Relaxed surfaces of Pr2CO2N2 (P-3m1)

Miller indices refer to the conventional cell with roughly a = 4.0 Å, c = 8.4 Å. A slab's termination, or an adsorbate's site, needn't be the most stable one. Unless it was free, the lattice is the bulk crystal's, which may come from another functional.

A (0001) slab (2 C, 4 N, 4 O and 4 Pr atoms), relaxed in r2SCAN:
14
Lattice="3.9492 0 0 -1.9746 3.4201 0 0 0 30.5948" pbc="T T F"
O 0 2.28 7.771
Pr 1.975 1.14 8.403
N 0 0 9.876
C 0 0 11.106
N 0 0 12.334
Pr 0 2.28 13.774
O 1.975 1.14 14.428
O 0 2.28 16.167
Pr 1.975 1.14 16.82
N 0 0 18.261
C 0 0 19.489
N 0 0 20.719
Pr 0 2.28 22.192
O 1.975 1.14 22.823

A (01-11) slab (4 C, 8 N, 8 O and 8 Pr atoms), relaxed in r2SCAN:
28
Lattice="3.9492 0 0 -1.9746 9.0577 0 0 0 26.7732" pbc="T T F"
O 1.975 4.76 7.89
N 0 1.027 8.455
Pr 0 5.825 8.595
C 1.975 8.88 8.69
Pr 1.975 2.699 8.894
N 1.975 7.673 8.949
O 0 3.736 9.675
O 0 6.267 10.912
N 1.975 2.408 11.509
Pr 1.975 7.34 11.669
C 1.975 1.215 11.803
Pr 0 4.146 11.981
N 1.974 0.027 12.103
O 1.975 5.211 12.737
O 1.975 7.721 14.036
N 0 3.847 14.671
Pr 0 8.786 14.792
C 0 2.659 14.971
Pr 1.975 5.591 15.104
N 0 1.467 15.265
O 0 6.664 15.861
O 1.974 0.138 17.098
N 1.975 5.259 17.824
Pr 0 1.175 17.879
C 1.974 4.051 18.083
Pr 0 7.106 18.178
N 1.974 2.847 18.318
O 1.974 8.172 18.884
